Relaxed structures from a DFT study of an O vacancy near the interface of amorphous HfO2 on amorphous InGa3Zn2O8

They can include metastable forms and reference structures, such as a clean host or a free molecule. Learned potentials proposed many of the starting structures, and made any amorphous part.

A periodic cell (Ga30Hf40In10O159Zn20, charge +2), relaxed in HSE06:
259
Lattice="11 0 0 0 11 0 0 0 25.96" pbc="T T T"
O 6.263 8.39 0.007
Ga 0.845 4.824 0.184
O 0.602 1.293 0.371
Ga 1.788 9.334 0.562
O 4.491 5.733 0.741
O 4.263 10.979 0.665
O 0.488 8.06 0.835
O 10.247 5.824 0.937
O 3.432 8.453 0.913
Zn 4.753 1.882 0.986
In 9.721 2.43 1.079
O 7.702 9.962 1.293
Zn 7.269 0.844 1.667
O 1.802 5.52 1.651
O 7.164 5.841 1.704
Zn 7.066 7.969 1.771
In 9.774 9.809 1.815
O 1.031 10.355 1.946
Ga 1.39 1.279 2.105
O 6.232 2.626 2.11
Zn 5.682 4.574 2.105
Ga 4.487 9.775 2.093
O 3.134 2.024 2.16
O 0.582 3.024 2.327
Ga 0.496 6.782 2.26
O 9.006 7.804 2.334
In 3.446 6.784 2.429
O 9.337 0.86 2.455
Ga 8.878 5.651 2.513
O 8.97 3.748 2.591
Zn 2.573 3.838 2.662
O 5.221 8.094 2.853
O 5.755 0.07 2.953
O 1.701 7.865 3.14
O 4.161 4.924 3.348
O 10.561 5.834 3.542
O 3.344 10.164 3.497
Zn 7.563 2.869 3.581
Zn 4.031 1.021 3.679
Ga 1.504 9.667 3.721
Ga 0.058 4.071 3.776
O 1.154 0.768 4.047
O 10.264 9.668 3.994
O 8.155 6.117 4.263
Ga 6.744 10.707 4.43
In 10.069 0.818 4.47
O 1.788 4.295 4.517
In 9.024 7.997 4.485
Ga 5.434 7.936 4.702
O 7.078 8.951 4.702
O 3.455 6.957 4.841
O 7.994 1.069 4.875
O 6.523 3.67 4.949
O 10.268 2.982 5.024
Ga 3.317 5.121 5.065
O 3.645 2.032 5.214
Ga 7.158 5.256 5.476
O 1.582 9.326 5.587
O 5.864 6.51 5.724
O 5.833 0.341 5.906
In 1.876 1.333 5.958
Zn 5.014 3.026 6.038
Ga 2.768 8.083 6.085
O 4.569 8.727 6.352
O 10.825 0.395 6.524
O 9.678 7.939 6.47
Zn 10.962 9.381 6.646
Ga 7.382 1.248 6.678
O 3.916 4.62 6.744
Ga 10.512 3.504 6.75
Ga 4.721 10.445 7.021
O 7.806 5.295 7.216
O 3.03 0.107 7.343
O 1.097 2.738 7.311
O 6.287 2.539 7.438
O 10.428 5.194 7.414
O 9.129 2.462 7.506
Zn 5.656 7.211 7.452
Ga 9.012 6.68 7.642
O 8.292 10.899 7.636
O 2.175 7.406 7.693
Ga 9.89 0.781 8.096
Zn 0.802 6.134 8.241
O 7.364 7.78 8.303
O 5.759 10.515 8.519
In 7.778 3.686 8.598
Ga 3.804 4.8 8.579
O 0.493 9.803 8.608
Ga 7.439 9.623 8.766
Ga 2.237 10.395 8.841
Zn 5.494 1.587 9.042
Zn 1.806 2.585 9.01
O 4.735 6.442 9.026
O 3.845 3.045 9.124
O 10.166 7.081 9.208
Ga 2.865 7.477 9.456
O 3.533 9.212 9.492
O 2.304 5.598 9.55
O 7.258 2.017 9.685
O 10.1 1.131 9.896
O 2.052 0.812 9.979
O 7.992 5.251 9.958
Ga 10.698 8.813 9.969
O 8.949 9.623 9.992
In 6.633 6.88 10.264
O 6.471 9.076 10.496
O 1.365 7.93 10.603
Ga 4.848 10.02 10.635
O 4.877 0.83 10.697
Ga 9.476 6.117 10.712
Ga 8.464 1.377 10.821
O 1.41 3.273 10.781
Zn 0.544 0.441 11.093
In 3.449 2.191 11.189
Ga 1.956 5.006 11.396
O 8.829 3.03 11.497
O 8.402 7.369 11.476
O 3.674 4.239 11.65
O 10.851 5.335 11.627
Ga 8.026 9.266 11.607
O 0.002 9.627 11.807
O 5.553 6.592 11.991
In 10.728 3.157 12.052
O 7.99 0.265 12.205
O 4.427 9.41 12.308
Ga 1.09 8.092 12.493
Ga 4.952 5.033 12.636
O 2.002 6.348 12.768
O 3.009 1.145 12.912
O 0.196 1.27 12.859
Zn 7.869 3.857 12.877
O 6.091 3.73 13.225
Zn 5.69 8.197 13.156
O 7.433 9.064 13.338
Zn 10.41 10.543 13.432
O 1.198 3.787 13.459
O 10.546 7.511 13.512
Zn 3.375 10.289 13.565
O 9.502 4.238 13.79
Hf 0.079 5.593 13.92
O 2.142 8.607 14.004
Hf 7.324 0.413 14.223
Hf 1.842 2.054 14.203
O 4.263 5.213 14.365
Zn 8.911 8.194 14.385
Hf 3.158 6.891 14.682
O 8.938 10.451 14.833
O 4.957 7.826 14.908
O 5.715 1.694 14.981
O 0.372 10.492 15.096
O 8.573 1.944 15.154
Hf 5.28 3.66 15.267
O 1.568 5.745 15.301
O 6.118 10.296 15.357
O 3.052 10.787 15.401
O 3.184 2.858 15.51
O 7.088 4.689 15.692
O 10.027 5.734 15.706
O 0.701 1.869 15.836
Hf 8.964 3.969 15.865
O 8.035 7.844 16.047
Hf 10.012 0.723 16.109
Hf 1.536 9.333 16.18
Hf 4.701 0.447 16.384
Hf 6.171 8.544 16.473
O 2.763 7.639 16.564
O 10.992 7.965 16.769
O 10.969 3.894 17.046
Hf 0.598 6.019 17.078
Hf 1.885 2.886 17.248
O 5.271 3.873 17.256
O 10.014 10.268 17.526
O 5.467 7.022 17.624
O 4.766 9.656 17.57
O 6.066 1.076 17.734
O 9.576 1.738 17.847
O 8.427 4.136 17.779
Hf 9.107 8.354 17.778
O 3.519 1.651 17.858
Hf 6.78 5.385 17.893
O 2.118 10.009 17.898
O 2.143 4.766 17.995
O 7.372 9.449 18.018
Hf 3.628 7.97 18.46
O 1.075 1.664 18.65
O 8.204 6.692 18.652
Hf 5.269 2.657 18.921
Hf 10.095 3.529 18.934
O 10.737 5.641 18.922
O 1.668 7.446 19.034
Hf 10.162 0.343 19.242
Hf 6.551 10.888 19.347
Hf 2.695 0.363 19.371
O 6.17 4.538 19.578
O 10.098 8.296 19.57
O 3.825 6.297 19.657
O 6.96 1.962 19.893
Hf 1.776 5.547 19.943
O 4.66 0.835 20.009
O 3.424 9.336 20.038
O 8.459 10.711 20.134
O 0.814 10.639 20.192
O 0.771 3.805 20.314
O 8.897 4.407 20.307
O 9.927 1.974 20.448
O 4.147 3.35 20.475
Hf 9.427 6.392 20.465
Hf 0.884 8.65 20.566
O 6.197 9.71 20.991
O 2.374 1.483 21.154
Hf 4.699 5.247 21.247
Hf 7.541 3.262 21.31
O 0.381 6.676 21.293
O 8.051 7.613 21.329
Hf 0.586 2.212 21.545
O 2.642 5.534 21.768
Hf 8.155 9.549 21.844
Hf 4.399 8.995 21.885
O 5.269 7.129 22.006
O 10.301 9.375 21.965
Hf 4.183 1.952 22.071
O 6.589 4.874 22.067
O 2.292 8.365 22.097
O 6.186 2.122 22.535
O 9.094 5.662 22.496
O 4.236 10.912 22.546
O 8.663 2.773 22.926
O 4.199 3.93 22.936
Hf 7.218 6.644 22.974
O 0.47 3.416 23.124
Hf 1.633 6.716 23.101
O 0.438 0.888 23.242
O 7.168 8.685 23.478
O 8.707 10.69 23.497
Hf 9.659 4.305 23.848
Hf 10.701 10.103 23.776
O 3.159 1.663 24.034
O 0.367 8.163 23.992
O 4.247 8.877 24.02
Hf 7.079 2.196 24.418
O 3.092 6.327 24.424
O 0.29 5.747 24.502
O 5.773 5.945 24.487
Hf 3.918 10.81 24.575
O 6.078 0.287 24.706
Hf 1.26 2.148 24.679
O 8.438 6.633 24.747
Hf 4.123 4.467 24.818
O 8.031 3.925 25.041
O 1.904 10.261 24.96
Hf 7.503 9.925 25.135
O 5.407 2.993 25.41
Hf 10.182 7.321 25.394
Hf 4.628 7.433 25.374
O 10.666 3.466 25.522
O 2.314 3.788 25.489
O 9.617 9.389 25.51
Zn 7.217 5.473 25.805
O 8.215 1.3 25.879

A periodic cell (Ga30Hf40In10O159Zn20, charge +2), relaxed in HSE06:
259
Lattice="11 0 0 0 11 0 0 0 25.96" pbc="T T T"
O 6.277 8.415 0.012
Ga 0.866 4.867 0.155
O 0.613 1.315 0.355
Ga 1.8 9.356 0.544
O 4.505 5.76 0.726
O 4.269 10.989 0.657
O 0.507 8.075 0.834
O 10.264 5.856 0.929
O 3.439 8.466 0.901
Zn 4.754 1.892 0.967
In 9.739 2.431 1.071
O 7.717 9.964 1.317
O 1.813 5.516 1.65
Zn 7.283 0.851 1.689
O 7.174 5.849 1.705
Zn 7.065 7.971 1.772
In 9.784 9.807 1.827
O 1.038 10.361 1.943
Zn 5.675 4.582 2.041
Ga 1.396 1.274 2.099
O 6.218 2.63 2.126
Ga 4.486 9.772 2.08
O 3.14 2.018 2.164
Ga 0.507 6.779 2.255
O 9.004 7.787 2.349
O 0.582 3 2.353
In 3.458 6.773 2.412
O 9.35 0.863 2.465
Ga 8.894 5.641 2.502
O 8.963 3.742 2.574
Zn 2.572 3.835 2.646
O 5.212 8.078 2.857
O 5.764 0.056 2.952
O 1.719 7.852 3.139
O 4.184 4.898 3.335
O 10.579 5.815 3.536
O 3.352 10.159 3.491
Zn 7.548 2.903 3.568
Zn 4.044 1.018 3.672
Ga 1.521 9.653 3.72
Ga 0.076 4.055 3.8
O 10.277 9.639 4.001
O 1.171 0.737 4.068
O 8.188 6.048 4.295
Ga 6.735 10.63 4.418
In 10.085 0.796 4.477
O 1.812 4.263 4.521
In 9.025 7.959 4.481
Ga 5.42 7.864 4.705
O 7.068 8.875 4.701
O 8.017 0.932 4.923
O 3.466 6.906 4.852
O 10.248 2.957 5.025
O 6.613 3.554 5.077
Ga 3.361 5.059 5.063
O 3.693 1.963 5.258
Ga 7.187 5.196 5.506
O 1.595 9.278 5.588
O 5.872 6.428 5.712
O 5.831 0.225 5.927
In 1.918 1.245 5.981
Zn 5.059 2.934 6.118
Ga 2.76 8.018 6.1
O 4.572 8.637 6.388
O 10.836 0.35 6.545
O 9.673 7.9 6.466
Zn 10.963 9.338 6.62
Ga 7.385 1.051 6.696
O 3.962 4.543 6.744
Ga 10.545 3.42 6.758
Ga 4.724 10.35 7.073
O 1.154 2.7 7.289
O 7.785 5.246 7.293
O 10.415 5.126 7.386
Zn 5.629 7.111 7.446
O 3.022 10.99 7.368
O 6.363 2.362 7.535
O 9.213 2.366 7.585
Ga 9.03 6.633 7.625
O 2.141 7.348 7.702
O 8.308 10.811 7.754
Ga 9.939 0.649 8.166
Zn 0.787 6.039 8.256
O 7.355 7.663 8.314
In 7.828 3.573 8.543
O 5.798 10.452 8.546
Ga 3.761 4.69 8.586
O 0.402 9.785 8.626
Ga 7.425 9.487 8.846
Ga 2.202 10.28 8.859
Zn 1.729 2.506 9.032
O 4.722 6.317 9.005
Zn 5.551 1.521 9.131
O 3.822 2.93 9.1
O 10.128 6.97 9.214
O 2.26 5.489 9.545
Ga 2.831 7.369 9.474
O 3.516 9.107 9.501
O 2.007 0.709 9.967
O 9.996 1.061 9.987
Ga 10.647 8.757 10.006
O 7.212 2.238 10.066
O 8.9 9.524 10.093
O 7.97 4.88 10.22
In 6.567 6.748 10.245
O 6.419 8.921 10.503
O 1.313 7.872 10.565
O 4.848 0.723 10.693
Ga 9.479 5.987 10.721
Ga 4.831 9.908 10.675
O 1.271 3.093 10.796
Ga 8.38 1.065 10.925
Zn 0.542 0.427 11.156
In 3.392 2.088 11.152
O 8.323 7.194 11.333
Ga 1.854 4.804 11.445
O 3.611 4.141 11.568
O 10.815 5.131 11.583
Zn 7.337 3.58 11.703
Ga 7.94 9.053 11.723
O 0.003 9.592 11.815
O 5.376 6.569 11.892
O 7.626 10.925 12.162
O 8.633 2.273 12.308
In 10.555 3.018 12.264
O 4.409 9.306 12.337
Ga 1.09 8.048 12.46
Ga 4.822 5.011 12.571
O 1.998 6.301 12.725
O 3.081 1.1 12.903
O 0.272 1.168 12.942
O 6.091 3.805 13.076
Zn 5.692 8.079 13.164
O 1.322 3.728 13.357
O 10.55 7.383 13.354
O 7.548 8.51 13.421
Zn 10.377 10.425 13.48
Zn 3.415 10.256 13.581
O 9.702 4.176 13.845
Hf 0.181 5.524 13.881
O 2.088 8.621 13.993
Hf 7.341 0.798 14.144
Hf 1.916 1.983 14.222
O 4.234 5.282 14.313
Zn 8.931 7.641 14.481
Hf 3.124 6.944 14.68
O 8.854 10.716 14.7
O 4.887 7.918 14.918
O 5.696 1.884 14.959
Hf 5.342 3.833 15.224
O 0.264 10.486 15.171
O 6.14 10.501 15.221
O 8.504 2.131 15.297
O 1.592 5.731 15.314
O 2.971 10.948 15.344
O 3.189 2.897 15.518
O 7.059 4.915 15.628
O 9.992 5.944 15.597
O 0.685 1.919 15.825
Hf 8.917 4.139 15.761
Hf 9.954 0.833 16.096
O 8.01 7.893 16.148
Hf 1.516 9.412 16.198
Hf 4.683 0.603 16.318
Hf 6.167 8.735 16.369
O 2.687 7.675 16.564
O 10.957 8.08 16.8
O 10.931 4.031 16.964
Hf 0.575 6.139 17.045
Hf 1.86 2.985 17.209
O 5.286 3.989 17.206
O 4.686 9.77 17.387
O 9.92 10.393 17.543
O 5.469 7.198 17.583
O 6.023 1.16 17.721
O 8.413 4.29 17.714
Hf 9.055 8.492 17.816
O 3.502 1.767 17.862
O 9.573 1.851 17.862
Hf 6.778 5.558 17.864
O 2.09 10.115 17.899
O 2.113 4.856 17.981
O 7.301 9.585 18.013
Hf 3.647 8.069 18.417
O 1.063 1.777 18.65
O 8.178 6.815 18.709
Hf 5.272 2.786 18.879
Hf 10.062 3.646 18.871
O 10.728 5.753 18.884
O 1.677 7.559 19.042
Hf 10.173 0.47 19.241
Hf 6.566 0.023 19.369
Hf 2.699 0.474 19.357
O 6.12 4.693 19.522
O 3.832 6.398 19.622
O 10.087 8.39 19.587
O 6.97 2.092 19.859
Hf 1.778 5.649 19.911
O 4.674 0.945 20.015
O 3.515 9.439 19.985
O 8.862 4.5 20.247
O 0.825 10.732 20.185
O 8.473 10.814 20.152
O 0.74 3.925 20.3
O 4.156 3.434 20.449
Hf 9.429 6.467 20.449
O 9.902 2.094 20.455
Hf 0.864 8.741 20.557
O 6.228 9.811 21.008
O 2.375 1.588 21.142
Hf 4.721 5.325 21.192
Hf 7.598 3.32 21.321
O 0.384 6.758 21.287
O 8.078 7.69 21.351
Hf 0.585 2.335 21.522
O 2.66 5.61 21.734
Hf 4.419 9.063 21.846
Hf 8.171 9.628 21.856
Hf 4.204 2.017 22.035
O 6.603 4.924 22.034
O 5.302 7.198 21.987
O 10.313 9.46 21.977
O 2.315 8.439 22.059
O 6.213 2.17 22.525
O 9.095 5.677 22.459
O 4.231 10.97 22.526
O 4.216 3.984 22.906
O 8.682 2.827 22.952
Hf 7.235 6.689 22.952
O 0.47 3.49 23.131
Hf 1.656 6.787 23.066
O 0.447 0.954 23.224
O 7.22 8.722 23.507
O 8.716 10.76 23.521
Hf 10.717 10.174 23.783
Hf 9.652 4.383 23.877
O 3.171 1.715 24.03
O 0.382 8.221 23.982
O 4.27 8.926 24.001
Hf 7.094 2.221 24.414
O 3.107 6.37 24.403
O 0.317 5.802 24.49
O 5.792 5.985 24.474
Hf 3.927 10.859 24.553
O 6.079 0.322 24.701
Hf 1.268 2.194 24.66
O 8.491 6.588 24.719
Hf 4.135 4.501 24.784
O 1.913 10.295 24.95
O 8.039 3.934 25.077
Hf 7.515 9.971 25.151
Hf 4.639 7.475 25.345
O 5.415 3.027 25.409
Hf 10.205 7.364 25.378
O 10.681 3.505 25.529
O 2.332 3.831 25.472
O 9.626 9.417 25.518
Zn 7.219 5.503 25.797
O 8.21 1.301 25.893

A periodic cell (Ga30Hf40In10O159Zn20, charge +1, net moment 1 μB), relaxed in HSE06:
259
Lattice="11 0 0 0 11 0 0 0 25.96" pbc="T T T"
O 6.298 8.406 0.002
Ga 0.866 4.861 0.157
O 0.615 1.31 0.356
Ga 1.81 9.347 0.557
O 4.511 5.754 0.718
O 4.309 10.975 0.661
O 0.526 8.056 0.824
O 10.269 5.848 0.924
O 3.451 8.46 0.906
Zn 4.765 1.882 0.98
In 9.734 2.427 1.072
O 7.712 9.963 1.312
O 1.819 5.512 1.646
Zn 7.284 0.839 1.711
O 7.176 5.845 1.704
Zn 7.071 7.966 1.777
In 9.778 9.806 1.833
O 1.025 10.356 1.94
Ga 1.384 1.269 2.113
O 6.231 2.605 2.121
Zn 5.702 4.563 2.07
Ga 4.505 9.768 2.1
O 3.136 2.004 2.16
Ga 0.502 6.765 2.256
O 0.574 2.997 2.352
In 3.46 6.773 2.417
O 9.011 7.782 2.35
O 9.343 0.86 2.469
Ga 8.885 5.622 2.522
O 8.936 3.729 2.555
Zn 2.576 3.828 2.629
O 5.224 8.07 2.86
O 5.762 0.044 3.003
O 1.706 7.846 3.139
O 4.191 4.892 3.313
O 10.574 5.79 3.53
O 3.331 10.152 3.471
Zn 7.569 2.857 3.592
Zn 4.02 1.001 3.689
Ga 1.5 9.65 3.723
Ga 0.092 4.04 3.824
O 10.279 9.634 3.989
O 1.161 0.734 4.079
O 8.173 6.044 4.3
In 10.075 0.774 4.499
O 1.832 4.255 4.492
In 9.026 7.953 4.49
Ga 6.72 10.638 4.494
Ga 5.44 7.849 4.715
O 7.074 8.873 4.706
O 3.476 6.901 4.827
O 8.01 0.944 4.94
O 10.227 2.929 5.007
O 6.568 3.563 5.025
Ga 3.378 5.052 5.044
O 3.673 1.942 5.271
Ga 7.191 5.167 5.529
O 1.598 9.288 5.583
O 5.878 6.411 5.729
O 5.865 0.222 6.021
In 1.899 1.237 6.016
Zn 5.064 2.902 6.121
Ga 2.767 8.021 6.075
O 4.569 8.644 6.361
O 9.7 7.9 6.455
O 10.822 0.319 6.584
O 3.95 4.524 6.714
Zn 10.99 9.316 6.664
Ga 7.448 1.128 6.757
Ga 10.436 3.385 6.763
Ga 4.736 10.333 7.13
O 10.459 5.159 7.169
O 1.063 2.688 7.291
O 7.859 5.163 7.282
O 3.027 10.988 7.388
O 9.084 2.268 7.505
O 6.339 2.391 7.536
Zn 5.643 7.132 7.456
Ga 9.054 6.595 7.581
O 2.096 7.353 7.656
O 8.278 10.746 7.786
Zn 0.813 5.965 8.14
Ga 9.884 0.614 8.203
O 7.407 7.598 8.233
Ga 3.754 4.712 8.543
O 5.773 10.231 8.627
In 7.883 3.615 8.719
O 0.385 9.743 8.663
Ga 7.463 9.367 8.813
O 4.567 6.415 8.947
Ga 2.174 10.317 8.88
Zn 1.631 2.597 9.04
Zn 5.435 1.718 9.118
O 3.74 2.972 9.091
O 10.139 6.865 9.208
Ga 2.828 7.363 9.414
O 2.223 5.46 9.503
O 3.442 9.119 9.515
O 1.871 0.763 9.929
O 9.8 0.943 10.043
O 9.562 3.846 9.995
Ga 10.709 8.641 10.028
O 7.019 2.352 10.082
O 8.919 9.2 10.138
In 6.475 6.565 10.239
O 4.701 0.703 10.523
Ga 9.7 5.587 10.514
O 6.467 8.749 10.5
Ga 4.892 9.887 10.528
O 1.343 7.802 10.585
O 1.326 3.128 10.844
Ga 8.197 1.343 10.974
Zn 0.419 0.414 11.11
In 3.315 2.068 11.137
Ga 1.922 4.885 11.411
O 8.098 5.827 11.354
O 3.608 4.101 11.66
O 0.062 5.305 11.707
Ga 7.876 9.25 11.678
O 0.061 9.581 11.812
O 5.243 6.57 11.903
O 7.513 0.014 12.104
In 10.502 3.084 12.054
O 4.579 9.427 12.285
O 8.505 2.32 12.503
Ga 1.167 8.065 12.474
Zn 7.858 4.296 12.589
Ga 4.848 4.979 12.613
O 2.119 6.348 12.794
O 3.057 1.114 12.919
O 0.205 1.242 12.879
Zn 5.727 8.079 13.093
O 7.686 8.241 13.126
O 6.149 3.888 13.277
O 10.65 7.454 13.425
Zn 10.409 10.456 13.437
O 1.174 3.711 13.459
Zn 3.498 10.287 13.53
O 9.505 4.383 13.72
Hf 0.21 5.55 13.868
O 2.181 8.683 13.976
Hf 7.39 0.992 14.076
Hf 1.844 1.997 14.195
O 4.226 5.276 14.363
Zn 9.018 7.703 14.439
O 8.847 10.8 14.593
Hf 3.174 6.961 14.659
O 4.972 7.92 14.875
O 5.717 1.909 14.986
O 0.264 10.476 15.145
O 6.186 10.518 15.204
O 8.561 2.209 15.311
Hf 5.311 3.85 15.28
O 1.623 5.776 15.318
O 3.029 10.906 15.35
O 3.17 2.895 15.5
O 10.04 5.935 15.623
O 7.067 4.946 15.726
Hf 8.946 4.188 15.819
O 0.697 1.874 15.855
Hf 9.956 0.823 16.076
O 8.074 7.994 16.057
Hf 1.581 9.44 16.156
Hf 4.734 0.576 16.294
Hf 6.202 8.754 16.342
O 2.746 7.708 16.555
O 0.005 8.087 16.797
O 10.955 4.021 16.961
Hf 0.622 6.154 17.045
Hf 1.889 2.972 17.199
O 5.278 4.006 17.27
O 4.734 9.761 17.404
O 9.924 10.391 17.521
O 5.514 7.194 17.575
O 6.045 1.156 17.725
O 8.438 4.274 17.749
Hf 9.096 8.482 17.788
O 3.523 1.768 17.861
O 9.599 1.841 17.857
Hf 6.78 5.539 17.893
O 2.108 10.131 17.883
O 2.143 4.841 17.982
O 7.337 9.565 18.014
Hf 3.691 8.055 18.406
O 1.081 1.782 18.66
O 8.216 6.807 18.67
Hf 5.283 2.76 18.9
Hf 10.107 3.63 18.88
O 10.762 5.738 18.886
O 1.712 7.538 19.026
Hf 10.193 0.457 19.227
Hf 2.714 0.472 19.345
Hf 6.585 0.001 19.356
O 6.174 4.65 19.576
O 3.872 6.377 19.616
O 10.121 8.386 19.57
O 6.987 2.064 19.867
Hf 1.809 5.633 19.906
O 4.685 0.928 20.015
O 3.519 9.42 19.983
O 8.494 10.8 20.142
O 0.844 10.721 20.175
O 0.769 3.915 20.315
O 8.906 4.49 20.263
O 9.93 2.075 20.449
Hf 9.459 6.464 20.441
O 4.165 3.425 20.462
Hf 0.902 8.731 20.538
O 6.243 9.802 21.003
O 2.39 1.572 21.148
Hf 4.738 5.316 21.212
Hf 7.595 3.33 21.302
O 0.408 6.756 21.276
O 8.093 7.683 21.332
Hf 0.602 2.317 21.525
O 2.681 5.613 21.734
Hf 4.432 9.06 21.846
Hf 8.194 9.62 21.845
Hf 4.21 2.01 22.049
O 5.318 7.196 21.985
O 10.334 9.451 21.968
O 6.617 4.924 22.064
O 2.33 8.436 22.062
O 6.219 2.171 22.52
O 9.122 5.693 22.459
O 4.242 10.963 22.53
O 8.686 2.834 22.936
O 4.222 3.98 22.919
Hf 7.257 6.691 22.954
O 0.478 3.477 23.132
Hf 1.667 6.783 23.067
O 0.465 0.942 23.227
O 7.245 8.72 23.499
O 8.737 10.753 23.512
Hf 10.73 10.163 23.779
Hf 9.661 4.377 23.87
O 3.18 1.704 24.037
O 0.392 8.213 23.979
O 4.287 8.918 24
Hf 7.1 2.219 24.41
O 3.119 6.369 24.4
O 0.328 5.795 24.485
O 5.805 5.985 24.473
Hf 3.941 10.848 24.56
O 6.09 0.316 24.681
Hf 1.275 2.188 24.668
O 8.501 6.577 24.72
Hf 4.145 4.5 24.801
O 1.931 10.285 24.961
O 8.049 3.927 25.074
Hf 7.528 9.974 25.149
O 5.423 3.019 25.409
Hf 10.215 7.357 25.38
Hf 4.653 7.47 25.353
O 10.684 3.497 25.526
O 2.337 3.826 25.475
O 9.635 9.41 25.518
Zn 7.227 5.494 25.799
O 8.212 1.285 25.882
